Relaxed surfaces of ZnMoTeO6 (P21212)

Miller indices refer to the conventional cell with roughly a = 5.0 Å, b = 5.3 Å, c = 8.9 Å. A slab's termination, or an adsorbate's site, needn't be the most stable one. Unless it was free, the lattice is the bulk crystal's, which may come from another functional.

A (001) slab with H added as an adsorbate (1 H, 2 Mo, 12 O, 2 Te and 2 Zn atoms, net moment 1 μB), relaxed in RPBE with the first 10 atoms held:
19
Lattice="5.0186 0 0 0 5.2413 0 0 0 22.2146" pbc="T T F"
O 0.827 1.5 5.804
O 4.192 3.741 5.804
Mo 0 2.621 6.819
Te 2.509 0 7.6
O 3.756 1.684 7.824
O 1.263 3.557 7.824
O 1.427 0.928 8.9
O 3.591 4.313 8.9
Zn 2.509 2.621 9.639
Zn 0 0 10.075
O 4.005 1.744 10.666
O 1.27 3.541 11.058
O 1.143 0.857 11.823
O 3.882 4.285 11.822
Te 4.961 2.502 12.132
Mo 2.28 4.835 12.689
O 3.25 0.965 13.724
O 1.713 3.781 13.924
H 2.697 1.648 14.15

A (001) slab with H added as an adsorbate (1 H, 2 Mo, 12 O, 2 Te and 2 Zn atoms, net moment 1 μB), relaxed in RPBE with the first 10 atoms held:
19
Lattice="5.0186 0 0 0 5.2413 0 0 0 22.2146" pbc="T T F"
O 0.827 1.5 5.804
O 4.192 3.741 5.804
Mo 0 2.621 6.819
Te 2.509 0 7.6
O 3.756 1.684 7.824
O 1.263 3.557 7.824
O 1.427 0.928 8.9
O 3.591 4.313 8.9
Zn 2.509 2.621 9.639
Zn 0 0 10.075
O 1.047 3.515 10.693
O 3.791 1.694 11.054
O 3.855 4.37 11.741
O 1.189 1.004 11.879
Te 0.057 2.756 12.14
Mo 2.773 0.376 12.692
O 1.89 4.222 13.775
O 3.627 1.229 13.919
H 1.289 4.556 14.466

A (001) slab (2 Mo, 12 O, 2 Te and 2 Zn atoms), relaxed in RPBE with the first 10 atoms held:
18
Lattice="5.0186 0 0 0 5.2413 0 0 0 22.2146" pbc="T T F"
O 0.827 1.5 5.804
O 4.192 3.741 5.804
Mo 0 2.621 6.819
Te 2.509 0 7.6
O 3.756 1.684 7.824
O 1.263 3.557 7.824
O 1.427 0.928 8.9
O 3.591 4.313 8.9
Zn 2.509 2.621 9.639
Zn 0 0 10.075
O 3.935 1.692 10.817
O 1.081 3.548 10.812
O 1.245 0.935 11.888
O 3.772 4.305 11.891
Te 0.001 2.621 12.115
Mo 2.512 0.005 12.894
O 3.339 1.131 13.902
O 1.688 4.13 13.915

A (001) slab (4 Mo, 24 O, 4 Te and 4 Zn atoms), relaxed in r2SCAN+rVV10:
36
Lattice="5.0186 0 0 0 5.2413 0 0 0 30.9324" pbc="T T F"
O 0.763 1.491 7.293
O 4.256 3.75 7.293
Mo 0 2.621 8.317
Te 2.509 0 8.879
O 3.683 1.69 9.224
O 1.335 3.551 9.224
O 1.385 0.912 10.116
O 3.633 4.33 10.116
Zn 2.509 2.621 10.845
Zn 0 0 11.27
O 3.896 1.707 12.001
O 1.122 3.534 12.001
O 1.187 0.928 12.883
O 3.831 4.314 12.883
Te 0 2.621 13.24
Mo 2.509 0 13.799
O 3.273 1.13 14.83
O 1.745 4.111 14.83
O 0.764 1.49 16.102
O 4.254 3.751 16.102
Mo 0 2.621 17.133
Te 2.509 0 17.692
O 3.697 1.693 18.05
O 1.322 3.548 18.05
O 1.387 0.913 18.932
O 3.632 4.328 18.932
Zn 2.509 2.621 19.663
Zn 0 0 20.087
O 3.895 1.709 20.816
O 1.124 3.532 20.816
O 1.174 0.931 21.708
O 3.844 4.311 21.708
Te 0 2.621 22.054
Mo 2.509 0 22.616
O 3.272 1.129 23.64
O 1.747 4.112 23.64
